Relaxed structures: amorphous In38Zn36Sn26 oxide

A learned potential made each cell by melting and quenching, and DFT then relaxed it at 0 K.

A cell of the glass, with its volume free (In16O61Sn11Zn15), relaxed in r2SCAN+rVV10:
103
Lattice="10.9731 0 0 0 10.9731 0 0 0 10.9731" pbc="T T T"
Zn 4.741 3.335 0.299
O 8.255 5.184 0.353
O 3.737 1.624 0.526
Sn 10.496 1.721 0.478
Zn 7.288 1.797 0.614
O 1.823 9.128 0.58
O 0.272 5.626 0.889
O 2.777 6.586 0.915
Zn 4.545 10.952 0.883
O 6.49 0.068 1.148
O 7.192 7.768 1.385
O 10.254 8.442 1.593
O 0.835 0.857 1.742
O 2.41 4.061 1.741
O 5.318 4.704 1.751
In 1.056 7.437 1.846
O 4.352 9.123 1.8
O 9.159 0.647 1.903
O 10.164 3.191 1.863
Zn 8.565 4.308 2.139
In 2.659 1.973 2.27
O 7.3 2.778 2.37
In 3.597 5.686 2.686
Zn 5.991 8.263 2.818
In 7.407 0.231 2.98
In 0.456 4.419 2.981
In 8.95 7.733 3
Zn 0.966 10.485 3.129
Zn 10.194 1.522 3.257
O 2.862 0.158 3.431
O 4.627 2.038 3.417
Sn 5.771 3.622 3.436
O 9.349 5.649 3.404
O 1.553 6.082 3.522
O 1.638 8.698 3.497
Sn 3.564 9.28 3.712
O 1.432 2.71 3.795
O 7.569 9.136 3.809
O 4.519 7.47 3.927
O 5.428 10.366 4.157
O 4.26 4.663 4.365
O 9.994 2.704 4.73
O 0.134 0.251 4.772
O 10.126 8.026 4.779
O 7.652 0.805 4.947
Zn 0.991 7.362 4.968
In 4.126 0.917 5.09
O 6.939 3.705 5.059
Zn 9.314 6.104 5.544
Sn 0.835 2.234 5.654
O 3.448 9.573 5.732
Sn 6.704 10.091 5.746
Zn 2.975 5.078 5.791
In 10.074 9.844 5.933
Sn 8.42 2.49 5.96
O 1.271 4.252 5.989
Zn 4.242 7.62 6.095
O 7.56 6.637 6.193
O 2.488 1.312 6.278
O 2.349 7.015 6.322
O 9.212 4.3 6.59
O 5.462 0.577 6.761
In 6.591 4.945 6.771
O 4.59 5.648 6.91
O 8.268 9.497 6.868
Zn 2.117 10.406 6.864
O 9.414 0.988 6.962
O 10.741 6.461 6.98
O 5.704 8.687 6.977
O 0.628 9.299 7.299
O 7.199 2.959 7.594
Sn 0.017 4.531 7.63
O 0.52 2.51 7.723
Zn 7.533 7.823 7.678
Sn 1.191 7.442 8.059
In 4.803 10.094 8.278
Zn 6.094 1.666 8.49
O 2.942 10.938 8.622
In 8.97 0.369 8.821
O 1.52 5.443 8.874
In 4.195 5.825 8.914
O 6.486 5.321 9.017
O 3.061 7.777 8.963
O 6.798 10.917 8.999
In 1.782 1.551 9.137
O 9.835 4.657 9.256
In 7.976 3.818 9.477
O 7.557 7.823 9.577
O 10.953 7.682 9.67
O 0.131 0.44 9.898
O 3.558 4.2 10.003
O 6.232 2.693 10.198
O 8.838 2.02 10.307
O 4.878 9.623 10.31
Zn 10.005 6.16 10.433
O 8.993 10.072 10.399
O 1.01 2.88 10.55
O 4.939 6.845 10.614
In 7.063 9.544 10.712
Sn 6.825 6.433 10.805
In 10.896 9.452 10.754
Sn 1.804 4.722 10.864
Sn 3.517 8.271 10.954

A cell of the glass, with its volume free (In16O61Sn11Zn15), relaxed in r2SCAN+rVV10:
103
Lattice="10.8965 0 0 0 10.8965 0 0 0 10.8965" pbc="T T T"
O 5.584 2.587 0.338
O 8.784 6.481 0.28
O 5.818 8.02 0.279
O 10.103 0.75 0.352
O 7.475 0.396 0.713
O 7.883 3.646 0.751
O 3.012 7.645 0.801
O 3.822 5.177 1.007
In 0.934 1.541 1.172
O 0.069 9.182 1.231
Sn 5.895 10.072 1.34
Zn 9.772 3.719 1.402
Zn 7.638 5.433 1.449
Sn 9.093 10.161 1.372
In 10.484 7.099 1.546
O 2.805 2.833 1.566
O 0.99 5.537 1.632
Sn 2.273 9.311 1.65
Zn 6.933 2.058 1.762
In 4.748 6.951 1.876
O 2.282 0.321 2.183
O 7.506 9.073 2.199
O 4.384 9.128 2.444
Sn 2.523 4.694 2.472
O 10.835 2.585 2.649
O 5.456 0.68 2.682
O 6.514 6.26 2.823
O 9.067 4.978 2.865
In 3.657 1.749 3.195
O 1.489 8.522 3.308
O 9.507 10.701 3.255
O 7.945 2.296 3.464
O 9.73 7.633 3.464
O 3.496 6.178 3.567
In 7.652 7.769 3.901
O 5.402 3.563 4.023
Sn 9.761 1.654 4.111
O 2.537 3.584 4.145
In 7.429 4.258 4.094
Zn 4.733 10.173 4.285
Zn 9.863 5.813 4.436
In 10.788 9.327 4.434
Zn 2.555 7.586 4.57
O 0.4 0.463 4.988
O 6.444 9.104 5.048
O 3.89 0.993 5.062
In 4.148 4.88 5.101
O 0.65 5.59 5.196
O 8.029 6.088 5.325
O 3.906 8.72 5.311
Zn 0.993 3.659 5.436
O 9.934 3.254 5.455
Zn 5.605 2.364 5.629
O 9.08 9.118 5.775
O 8.837 1.057 5.975
Sn 7.562 10.454 6.024
O 1.276 8.318 6.113
O 7.163 3.679 6.213
O 6.044 0.734 6.488
O 5.464 6.166 6.527
Zn 5.308 8.113 6.546
O 2.921 5.879 6.572
O 4.306 3.548 6.744
Zn 2.912 9.442 6.737
Zn 3.277 1.794 6.846
Sn 1.023 6.486 6.938
In 0.37 0.626 7.027
O 1.478 2.6 6.983
Sn 8.694 2.755 7.156
Sn 7.29 5.593 7.271
O 2.304 0.098 7.52
O 10.133 6.896 7.718
In 9.119 8.619 7.869
O 4.686 9.32 7.978
Sn 4.201 5.157 8.065
O 7.657 10.177 8.052
O 8.777 4.523 8.178
O 10.148 1.918 8.32
O 7.497 7.307 8.343
O 0.992 5.248 8.517
O 10.526 10.094 8.474
In 5.798 0.323 8.598
O 4.168 1.625 8.83
O 7.486 1.912 8.766
O 6.057 4.814 8.818
In 0.93 3.202 8.937
O 3.51 6.779 9.069
Zn 2.777 0.25 9.372
In 8.937 0.486 9.517
O 3.053 4.166 9.479
In 9.975 5.672 9.536
In 4.166 8.553 9.896
Zn 6.9 3.419 9.965
Zn 0.321 9.113 10.067
O 1.911 1.809 10.229
Zn 7.524 7.773 10.31
O 0.413 7.152 10.396
O 8.842 9.269 10.382
O 2.224 9.684 10.429
In 2.181 5.986 10.542
O 4.947 10.498 10.499
Sn 3.79 2.712 10.597
O 10.734 3.951 10.591

A cell of the glass, with its volume free (In16O61Sn11Zn15), relaxed in r2SCAN+rVV10:
103
Lattice="11.0869 0 0 0 11.0869 0 0 0 11.0869" pbc="T T T"
In 8.06 2.523 0.023
Zn 5.416 4.571 0.108
In 2.082 9.488 0.136
O 1.477 3.937 0.186
In 4.293 1.246 0.26
O 0.103 6.394 0.261
Zn 0.79 2.132 0.493
O 2.932 7.588 0.544
Zn 2.011 5.839 0.613
O 5.956 6.396 0.604
O 8.814 7.647 0.619
O 0.047 9.788 0.596
O 8.238 10.828 1.169
O 4.724 3.158 1.264
O 2.411 1.425 1.422
O 10.402 1.665 1.648
In 6.386 10.073 1.612
Zn 9.598 6.281 1.672
Sn 10.074 10.802 1.872
O 7.672 2.944 2.002
O 2.974 9.786 1.999
O 5.076 0.52 2.116
Zn 2.826 3.279 2.09
O 2.572 5.138 2.397
Zn 6.119 6.914 2.485
Zn 3.033 7.939 2.578
Sn 5.802 2.483 2.835
O 10.268 4.944 2.812
Zn 9.551 3.075 2.853
Sn 2.929 0.295 3.15
O 6.731 9.041 3.335
O 9.756 9.446 3.269
O 7.661 6.332 3.457
O 4.512 7.181 3.492
O 1.283 7.624 3.524
O 3.624 2.133 3.715
In 1.009 5.51 3.723
Zn 4.069 5.386 3.83
Zn 8.374 8.071 3.946
O 1.053 10.874 3.903
O 5.52 4.063 4.051
O 6.54 1.241 4.161
O 10.984 2.649 4.274
Sn 0.155 8.956 4.56
O 3.897 10.332 4.627
Zn 7.101 5.028 4.759
In 6.049 10.339 4.817
O 8.307 3.366 4.875
O 2.756 4.672 5.028
O 9.818 7.59 5.189
Sn 10.169 3.87 5.64
In 0.444 0.968 5.651
O 0.34 5.41 5.696
In 3.71 2.914 5.782
Sn 7.336 1.902 5.919
O 7.749 11.033 5.886
O 10.422 10.184 6.02
Sn 3.397 9.019 6.096
O 1.45 8.765 6.186
O 5.39 8.92 6.239
O 2.334 1.467 6.405
O 5.428 1.99 6.627
O 6.44 5.316 6.657
O 3.64 7.051 6.653
O 7.58 8 6.692
O 10.378 2.315 6.819
O 9.13 5.001 6.901
In 2.114 5.567 6.887
Sn 5.715 7.085 7.039
Sn 9.214 6.955 7.059
Zn 8.014 9.836 7.306
O 3.407 4.045 7.599
O 7.818 2.46 7.796
Sn 0.153 9.421 7.793
O 3.478 10.086 7.761
O 0.512 0.242 8.041
O 10.815 7.451 8.031
In 2.519 0.736 8.399
O 6.598 10.796 8.428
In 7.86 4.522 8.495
O 1.108 4.954 8.649
In 5.945 1.91 8.703
In 10.4 1.965 8.798
O 9.29 9.48 8.848
O 5.344 7.581 8.949
O 8.232 6.524 8.962
In 5.015 9.656 9.134
O 3.93 2.125 9.429
Sn 2.575 3.782 9.429
O 1.139 8.891 9.479
O 1.292 2.086 9.597
O 9.479 3.725 9.849
O 6.599 3.705 9.933
Zn 10.94 4.919 10.148
In 7.934 10.601 10.117
O 9.253 1.075 10.19
O 3.551 10.671 10.291
O 3.704 5.136 10.388
In 10.405 8.077 10.36
Zn 4.378 6.967 10.542
Zn 7.288 7.289 10.523
O 6.376 1.124 10.691
O 6.384 9.203 10.818

A cell of the glass, with its volume free (In16O61Sn11Zn15), relaxed in r2SCAN+rVV10:
103
Lattice="10.8402 0 0 0 10.8402 0 0 0 10.8402" pbc="T T T"
O 7.342 7.001 0.102
O 1.656 5.848 0.181
Sn 8.666 8.55 0.305
Sn 0.346 0.292 0.386
In 6.171 0.57 0.378
O 9.865 6.829 0.468
O 9.81 4.09 0.643
O 6.845 4.212 0.557
Zn 2.976 4.571 0.737
Zn 5.539 6.781 0.74
O 10.471 9.359 0.807
Sn 3.513 9.32 0.86
In 3.27 1.601 1.013
Zn 8.443 5.512 1.166
In 0.835 7.535 1.27
O 7.878 1.322 1.38
O 5.297 2.026 1.601
O 2.039 10.677 1.597
O 1.913 3.107 1.659
O 10.506 1.34 1.927
Zn 10.829 3.302 2.018
Zn 5.655 3.923 2.077
O 2.78 7.884 2.086
O 5.064 10.041 2.093
O 8.149 9.249 2.167
O 3.806 4.706 2.61
O 5.703 7.161 2.664
Sn 8.854 0.606 2.947
O 8.394 5.377 3.065
Zn 3.867 6.582 3.214
O 3.417 1.556 3.254
Sn 6.319 9.041 3.255
O 0.105 7.48 3.363
Zn 1.873 0.217 3.525
In 5.452 1.374 3.656
Sn 2.51 3.365 3.659
O 0.509 4.198 3.71
O 7.089 0.064 3.937
Zn 9.432 8.594 3.9
O 9.05 2.349 4.048
O 5.931 3.441 3.958
O 10.142 10.416 4.089
Zn 7.029 6.248 4.248
Zn 7.787 3.781 4.392
O 1.332 1.819 4.481
In 10.145 5.786 4.504
O 7.6 8.127 4.506
Zn 1.588 8.003 4.669
O 3.167 6.999 4.922
O 2.042 9.91 5.104
Sn 10.62 2.652 5.24
O 5.221 9.127 5.237
O 2.995 4.001 5.514
O 5.6 5.914 5.518
O 8.363 5.408 5.552
O 4.873 1.262 5.67
In 5.104 3.944 5.968
O 0.569 6.812 5.979
In 0.095 10.392 6.105
O 9.461 8.71 6.18
O 10.608 4.281 6.305
In 7.318 9.272 6.277
Sn 3.867 10.455 6.327
O 7.147 3.079 6.35
Sn 4.491 7.319 6.412
O 10.49 1.433 6.804
In 1.748 5.185 6.896
O 7.978 0.133 7.184
In 8.533 4.333 7.334
O 3.428 8.743 7.425
O 2.546 0.585 7.513
In 6.379 1.494 7.454
O 6.232 7.962 7.609
O 3.625 5.968 7.69
Sn 10.459 7.69 7.663
O 5.283 10.636 7.825
O 4.782 3.096 7.902
O 0.48 9.485 7.928
O 9.336 6.087 8.278
O 1.414 3.714 8.496
O 6.775 4.954 8.52
Zn 0.024 2.102 8.601
In 2.944 2.295 8.594
O 1.045 6.538 8.572
Zn 2.154 9.935 8.759
In 7.465 6.854 8.853
Zn 8.682 10.473 8.869
O 9.482 3.469 8.973
O 8.997 8.511 9.063
Zn 5.495 9.299 9.117
In 2.984 6.88 9.518
O 6.677 2.074 9.614
Sn 5.567 3.917 9.728
In 10.804 5.108 9.814
O 9.714 0.89 9.917
O 1.562 1.204 9.976
O 2.075 8.743 10.326
O 7.198 9.857 10.264
O 3.806 3.042 10.377
O 4.65 8.149 10.428
O 4.493 5.522 10.531
O 4.169 0.075 10.585
In 8.487 2.646 10.674
